Relaxed point defects in SrTaO3 (Pm-3m)

Each is one defect in a periodic cell, named by the atoms that it adds and removes. Nearby atoms may have rearranged, and its site needn't be the most stable one. Unless it was free, the lattice is the bulk crystal's, which may come from another functional.

One interstitial He atom (HeO30Sr10Ta10), relaxed in r2SCAN with the lattice free:
51
Lattice="8.0821 -4.04 -0.0005 4.0409 8.0797 0.0022 4.0415 0.0019 8.0675" pbc="T T T"
Sr 4.061 4.066 0.003
Sr 8.109 4.058 0.048
Ta 6.077 -2 1.997
O 8.098 -1.892 1.995
O 2.148 0.025 2.003
O 6.035 0.024 1.997
O 10.123 0.02 1.99
Ta 2.039 2.049 1.995
Ta 6.082 2.041 1.998
O 8.1 1.995 1.996
Ta 10.124 2.031 2.001
O 4.064 2.086 2
O 6.129 4.058 1.995
O 10.014 4.056 2.006
He 12.142 4.06 1.995
O 4.065 5.971 2.004
Ta 6.087 6.08 2
O 8.102 6.081 1.999
Sr 4.055 0.023 3.949
O 6.082 -1.999 4.014
O 10.121 -1.988 4.013
Sr 8.103 0.016 3.995
O 6.085 2.045 4.012
O 10.122 2.032 4.019
Sr 4.06 4.067 3.998
Sr 8.111 4.06 4.005
O 6.083 6.074 4.017
Sr 12.143 4.056 4.255
O 8.103 -2.001 6.032
Ta 10.124 -1.985 6.03
O 6.08 0.023 6.027
O 10.122 0.023 6.039
O 4.064 2.041 6.028
Ta 6.089 2.047 6.025
O 8.103 2.041 6.033
Ta 10.116 2.035 6.04
O 12.142 2.043 6.036
O 6.083 4.059 6.037
O 10.126 4.06 6.033
O 14.165 4.061 6.026
Ta 6.081 6.069 6.034
O 8.102 6.083 6.031
Ta 10.123 6.082 6.033
Sr 4.062 0.027 7.806
O 10.124 -2.003 8.047
O 6.082 2.039 8.045
O 10.122 6.086 8.05
Sr 8.093 0.023 8.06
Sr 12.145 0.016 8.067
O 10.121 2.042 8.052
O 14.167 2.045 8.05

One interstitial B atom (BO48Sr16Ta16), relaxed in r2SCAN with the lattice free:
81
Lattice="8.1034 8.052 -0.0122 0 8.0398 8.0531 16.2068 -16.0795 -16.1062" pbc="T T T"
B 16.208 -13.851 -14.663
O 22.373 -8.042 -14.207
Ta 14.223 -14.06 -14.104
O 20.261 -9.884 -14.133
Sr 16.208 -11.944 -12.163
O 18.223 -9.893 -12.105
Sr 20.256 -7.999 -12.13
O 18.203 -6.125 -12.098
O 22.012 -6.143 -12.083
Sr 20.259 -4.083 -12.091
O 18.155 -4.007 -10.212
O 22.365 -4.006 -10.22
Ta 14.181 -10.044 -10.09
O 16.208 -9.985 -10.104
Ta 14.166 -6.022 -10.06
Ta 18.25 -6.022 -10.06
O 20.267 -5.938 -10.106
O 20.268 -2.069 -10.104
O 14.11 -8.032 -9.972
O 16.208 -6.084 -9.995
Sr 16.208 -3.887 -8.257
O 13.851 -5.92 -8.102
O 14.166 -2.118 -8.079
O 18.25 -2.118 -8.079
Sr 12.184 -7.971 -8.031
Sr 12.145 -4.045 -8.008
O 14.349 0.016 -6.189
O 18.068 0.016 -6.189
Ta 10.11 -6.024 -6.066
O 16.208 -2.146 -6.078
Ta 14.17 -2.005 -6.066
Ta 18.246 -2.005 -6.066
O 12.156 -1.845 -6.08
O 20.2 1.891 -6.137
O 8.105 -5.887 -6.037
O 10.241 -4.014 -5.953
O 13.943 -3.979 -5.867
Sr 8.105 -4.041 -4.081
O 14.194 -1.854 -4.052
Sr 12.161 0.041 -4.077
Sr 16.208 0.036 -4.075
O 10.141 -1.902 -4.046
Sr 8.105 -0.108 -4.012
O 10.404 1.896 -4.029
O 14.213 1.914 -4.045
Sr 12.157 3.956 -4.038
O 10.052 4.034 -2.167
O 14.262 4.032 -2.159
O 8.105 1.932 -2.109
Ta 10.135 2.022 -2.062
O 12.149 2.102 -2.053
O 12.149 5.971 -2.051
Ta 6.056 -2.003 -2.031
Ta 10.153 -2.003 -2.031
O 8.105 -1.915 -2.03
O 6.003 0.008 -1.914
O 10.207 0.008 -1.914
Sr 8.105 0.038 -0.04
Sr 4.026 0.069 0.022
O 2.358 2.12 -0.049
O 6.145 2.136 -0.039
O 10.065 2.136 -0.039
Sr 4.064 3.994 0.046
Sr 8.105 4.023 -0.044
O 6.092 5.928 -0.027
O 10.117 5.928 -0.027
Sr 8.105 7.984 -0.013
O 10.043 8.037 1.899
O 12.216 9.931 1.916
Ta 1.986 2.02 2.002
Ta 6.099 2.015 1.987
O 8.105 5.912 2.012
Ta 6.07 6.048 1.993
Ta 10.139 6.048 1.993
O 5.969 4.026 2.1
O 2.267 4.061 2.186
O 8.105 10.015 2.919
O 6.069 6.138 4.008
Ta 2.028 6.036 6.016
Ta 6.074 10.062 5.991
O 2.099 8.047 6.134

One interstitial H atom (HO48Sr16Ta16), relaxed in r2SCAN with the lattice free:
81
Lattice="-8.0448 -8.0613 -0.0594 0 8.0021 -8.0019 16.0909 -16.0053 16.0027" pbc="T T T"
Ta -6.041 -2.047 -6.05
O -1.915 3.988 -6.025
O -2.168 -2.038 -4.054
O -5.905 -2.102 -4.037
O -1.965 1.991 -4.032
O 1.941 2.02 -4.023
Sr 0.014 3.983 -4.029
O -0.006 -2.189 -2.182
O 1.828 -0.048 -2.177
O -2.15 -4.057 -2.077
O 4.021 1.829 -2.082
O -5.884 -4.109 -1.996
Ta -2.016 -2.033 -2.048
O -1.874 -0.023 -2.029
Ta 2.006 1.946 -2
O -5.978 -6.644 -0.112
O -2.047 -6.055 -0.069
Sr -3.918 -3.988 -0.076
Sr 0.019 -4.043 -0.041
Sr 3.993 -4.039 -0.037
O -1.877 -2.04 -0.027
O 1.868 -1.991 -0.029
Sr 0.01 -0.008 0
Sr 4.048 -0.032 0.02
Ta -2.023 -10.059 1.939
O 2.071 -8.059 1.901
O -2.095 -8.044 1.946
O -0.001 -6.108 1.898
O 1.938 -4.007 1.948
O 4.009 -2.064 1.859
Ta 2.006 -10.083 1.975
Ta -2.019 -6.027 1.95
Ta 2.006 -6.033 1.952
O 4.013 -5.978 2.028
O 6.059 -4.011 1.975
O -0.009 -10 2.092
O 5.886 -10.053 3.944
Sr -0.004 -8.045 3.949
O 2.183 -9.905 3.97
Sr 4.016 -8.03 3.964
O 6.106 -6.027 3.963
Sr 3.992 -4.022 3.981
Sr 8.009 -4.041 4.013
O 8.043 -10.203 5.836
O 2.144 -12.054 5.913
O 12.06 -6.16 5.912
O 0.003 -13.942 5.985
O 5.888 -12.056 5.961
Ta 10.051 -10.081 5.999
Ta 2.006 -10.031 5.951
Ta 6.028 -10.034 5.955
O 6.18 -8.028 5.96
O 9.917 -8.046 6.023
Ta 6.035 -6.02 5.978
Ta 10.053 -6.032 5.969
O 4.018 -9.901 6.111
Sr 0.02 -16.064 7.943
Sr 3.998 -16.055 7.941
O 5.927 -14.059 7.935
O 2.073 -14.031 7.928
Sr 7.93 -12.007 7.909
O 9.896 -10.086 8.03
O 6.162 -10.005 7.979
H 10.051 -12.64 8.558
O 8.038 -14.029 9.824
Ta 10.051 -13.918 9.836
O 12.06 -10.089 9.85
O 5.976 -16.053 9.932
Ta 6.031 -14.033 9.949
O 12.065 -13.905 9.947
Ta 14.079 -10.004 9.993
O 8.043 -17.996 10.08
O 10.11 -16.036 10.055
O 9.99 -11.971 10.566
Sr 8.114 -16.005 11.922
Sr 11.988 -16.004 11.923
O 9.993 -14.137 11.954
Sr 12.047 -12.024 11.991
O 8.042 -21.934 14.009
Ta 14.069 -14.016 13.984
O 12.06 -17.92 14.123

One interstitial Cl atom (ClO48Sr16Ta16), relaxed in r2SCAN with the lattice free:
81
Lattice="0.0057 -8.1643 8.0185 8.0423 -0.0161 -8.0287 16.0861 16.3299 -16.0241" pbc="T T T"
O 20.1 14.243 -18.204
O 22.086 12.188 -18.12
O 18.078 12.185 -17.855
O 21.965 10.197 -16.06
Sr 16.171 12.229 -16.089
Sr 19.986 12.225 -16.1
O 18.117 14.185 -16.105
O 18.253 10.167 -16.046
O 18.262 8.232 -14.255
O 16.086 10.07 -14.175
O 22.016 8.108 -14.098
O 17.975 12.181 -14.06
O 16.095 14.308 -14.087
Ta 18.11 10.188 -14.024
O 14.115 12.198 -14.046
O 20.11 6.078 -13.883
O 16.104 6.342 -13.906
Ta 18.122 6.334 -13.746
O 18.095 5.045 -12.109
O 14.002 6.064 -12.053
Sr 16.11 12.218 -12.062
O 18.118 7.301 -11.989
Sr 15.916 8.214 -12.008
O 14.207 10.162 -12.047
O 17.958 10.224 -12.003
Sr 12.189 12.14 -12.035
Ta 18.101 6.1 -10.293
O 16.093 6.086 -10.161
O 12.044 10.154 -10.192
O 14.098 4.012 -10.059
Ta 14.074 6.065 -10.057
O 12.055 6.033 -10.025
Ta 10.046 6.061 -9.958
O 14.044 8.105 -10.03
Ta 14.048 10.143 -10.039
O 16.09 1.966 -9.875
O 10.038 4.011 -9.918
Sr 12.213 3.997 -8.177
Sr 16.151 8.022 -8.075
O 10.275 1.795 -8.018
O 13.914 1.984 -8.038
O 14.066 6.048 -8.041
O 10.097 6.323 -7.967
Sr 8.13 8.095 -7.985
Sr 12.037 8.101 -8.034
Cl 9.87 4.069 -6.553
O 8.058 1.718 -6.17
O 10.197 -0.198 -5.964
O 13.96 -0.066 -6.043
Ta 10.074 1.753 -6.006
Ta 14.062 1.973 -6.042
O 6.259 4.029 -6.02
Ta 6.056 6.075 -6.026
Ta 14.078 6.09 -6.03
O 12.062 1.999 -5.834
O 10.036 -2.206 -4
O 6.15 -2.064 -4.05
Sr 8.088 -0.115 -4.004
Sr 12.048 -0.111 -3.994
Sr 4.216 0.071 -4.034
O 6.197 1.936 -4.028
O 9.878 1.942 -4.001
Sr 7.943 3.949 -3.969
O 4.024 2.013 -2.166
Ta 6.026 -2.084 -2.051
O 10.061 -0.057 -2.069
O 8.047 -2.1 -1.97
O 6.031 -0.055 -2.001
Ta 2.01 1.959 -1.958
Ta 6.045 1.973 -2.007
Ta 10.049 2.006 -2.016
O 8.035 -6.222 -1.881
O 2.007 -0.076 -1.726
Sr 7.737 -4.172 -0.256
Sr 3.982 -0.151 -0.067
O 6.014 -2.122 -0.026
Ta 6.07 -6.185 1.962
O 4.042 -2.278 1.98
Ta 2.025 -2.146 1.971
O 4.05 -6.001 2.145
Sr 3.987 -4.105 4.012

One interstitial C atom (CO48Sr16Ta16), relaxed in r2SCAN with the lattice free:
81
Lattice="-8.0885 -8.0197 -0.0002 0 8.0197 -8.0262 -16.1769 -16.0395 -16.0529" pbc="T T T"
Ta -18.184 -10.028 -22.096
O -20.221 -13.941 -21.993
Sr -19.791 -12.041 -20.072
O -18.109 -10 -20.08
Sr -16.172 -8.044 -20.09
O -14.161 -6.666 -20.059
O -20.211 -13.952 -18.159
Ta -18.189 -14.06 -18.062
O -18.095 -12.041 -18.068
Ta -18.19 -10.023 -18.062
O -20.243 -18.019 -18.042
O -16.166 -10 -18.043
Ta -14.161 -9.977 -18.006
O -14.161 -7.991 -17.975
O -18.2 -14.024 -16.063
Sr -16.208 -12.041 -16.097
O -14.16 -6.119 -16.102
O -10.11 -2.038 -16.063
O -14.161 -9.911 -16.046
Sr -16.044 -8.055 -16.041
Sr -12.277 -8.055 -16.041
O -14.161 -12.04 -14.841
O -18.204 -16.051 -14.081
O -14.161 -8.055 -14.128
Ta -14.161 -6.091 -14.113
O -12.154 -6.06 -14.092
Ta -10.137 -6.035 -14.07
O -10.228 -4.021 -14.052
O -20.22 -18.16 -13.967
O -16.189 -13.941 -13.968
O -16.189 -10.14 -13.966
Ta -14.161 -13.746 -13.802
Ta -14.161 -10.332 -13.803
C -14.161 -12.042 -12.327
Sr -12.148 -8.018 -12.064
O -10.211 -6.062 -12.053
Sr -8.084 0.001 -12.063
O -6.073 1.992 -12.052
O -14.16 -9.395 -12.033
Sr -8.531 -4.021 -12.045
Ta -14.161 -13.865 -10.229
Ta -14.161 -10.216 -10.229
O -12.123 -10.131 -10.133
O -8.11 -5.932 -10.132
O -8.11 -2.111 -10.134
O -10.116 -8.031 -10.028
Ta -10.132 -6.04 -10.036
O -10.227 -4.021 -10.042
Ta -6.072 1.933 -9.979
O -4.066 1.956 -10.017
O -6.072 -0.053 -9.947
O -14.16 -12.04 -9.444
O -6.073 -1.923 -8.076
Sr -4.025 3.998 -8.071
Sr -12.148 -12.041 -8.019
O -10.123 -6.005 -8.037
Sr -8.084 -4.021 -8.019
Sr -7.956 0.013 -8.013
Sr -4.189 0.013 -8.013
O -6.071 1.87 -8.02
O -2.033 5.981 -8.037
O -10.117 -8.031 -6.054
O -8.079 -6.061 -6.067
O -8.079 -1.983 -6.066
Ta -6.072 -1.952 -6.087
O -4.066 -1.983 -6.068
O -6.072 0.01 -6.101
Ta -10.137 -10.028 -6.044
Ta -10.096 -6.035 -6.043
O -6.072 -4.022 -6.049
O -1.916 3.998 -6.025
O -10.213 -10 -4.027
Sr -8.003 -4.022 -4.025
Sr -4.142 -4.022 -4.025
O -6.072 -2.015 -4.026
Sr -4.061 -0.024 -4.037
O -1.932 1.958 -4.027
O -8.078 -6.063 -1.989
O -6.072 -4.021 -2.013
Ta -2.043 -2.003 -2.01
O -2.028 -0.012 -2.002

One interstitial F atom (FO48Sr16Ta16), relaxed in r2SCAN with the lattice free:
81
Lattice="-8.0588 -8.0341 0.0018 0.0018 -8.0341 -8.0787 16.1213 -16.0682 -16.1611" pbc="T T T"
Ta 10.086 -26.134 -22.234
O 14.041 -24.103 -22.249
Ta 14.109 -22.098 -22.218
O 6.127 -26.089 -20.199
O 10.039 -26.115 -20.195
Sr 8.132 -24.103 -20.219
Sr 12.05 -24.103 -20.233
O 4.038 -25.938 -18.237
O 6.211 -24.103 -18.177
Ta 10.084 -22.082 -18.163
O 10.268 -20.083 -18.178
O 13.933 -20.086 -18.216
Ta 14.118 -18.094 -18.178
O 9.919 -24.103 -18.141
O 8.072 -21.925 -18.131
Sr 7.981 -24.103 -16.202
O 2.071 -22.117 -16.182
O 6.013 -22.07 -16.16
O 10.132 -21.852 -16.161
O 6 -18.125 -16.157
O 10.13 -18.055 -16.184
O 14.072 -18.102 -16.161
Sr 12.066 -16.069 -16.161
Sr 3.999 -20.076 -16.133
Sr 8.134 -20.115 -16.121
Sr 8.112 -16.069 -16.148
O 0.02 -22.051 -14.201
Ta 2.026 -22.072 -14.153
O 2.038 -20.032 -14.183
O 8.079 -18.121 -14.202
O 6.154 -16.069 -14.176
Ta -1.993 -22.091 -14.142
O 6.048 -20.09 -14.102
Ta 6.066 -18.082 -14.144
O 4.048 -17.967 -14.072
O 10.068 -16.069 -14.132
O 12.09 -14.046 -14.106
F 2.068 -16.069 -12.805
Sr 0.039 -20.078 -12.14
Sr 3.975 -20.063 -12.149
O 1.972 -18.376 -12.142
O -1.977 -18.039 -12.112
Sr 4.32 -16.069 -12.06
O 6.125 -14.084 -12.121
O 10.037 -14.058 -12.116
O 4.036 -14.235 -10.158
Ta 2.021 -18.079 -10.131
O -4.025 -17.902 -10.141
O 1.834 -16.069 -10.12
Ta 2.021 -14.059 -10.131
Ta 6.057 -14.044 -10.097
O 0.005 -13.891 -10.065
O 2.207 -12.055 -10.097
O 5.873 -12.052 -10.136
O 8.064 -10.213 -10.066
Ta 2.024 -10.056 -10.082
Ta 6.043 -10.059 -10.092
O -1.845 -16.069 -10.033
Sr -3.934 -16.069 -8.141
O -2.061 -14.013 -8.077
Sr -4.062 -12.062 -8.053
O 2.072 -10.286 -8.081
Sr 0.073 -12.023 -8.041
O 2.027 -8.035 -6.956
O -6.023 -12.106 -6.103
Ta -2.012 -10.04 -6.057
O 0.008 -9.941 -6.083
Ta 2.029 -9.904 -6.066
Ta 2.029 -6.166 -6.066
O 0.008 -6.129 -6.083
O -2.013 -12.048 -6.022
O -4.029 -10.058 -6.023
O 4.047 -6.137 -5.994
Sr -8.021 -12.06 -4.06
Sr -4.085 -12.075 -4.068
O 1.971 -5.728 -4.064
Sr -0.189 -8.035 -3.959
O -1.978 -6.065 -4.033
O -4.027 -6.202 -2.062
Ta -2.017 -6.011 -2.011
O 0.009 -2.179 -1.971
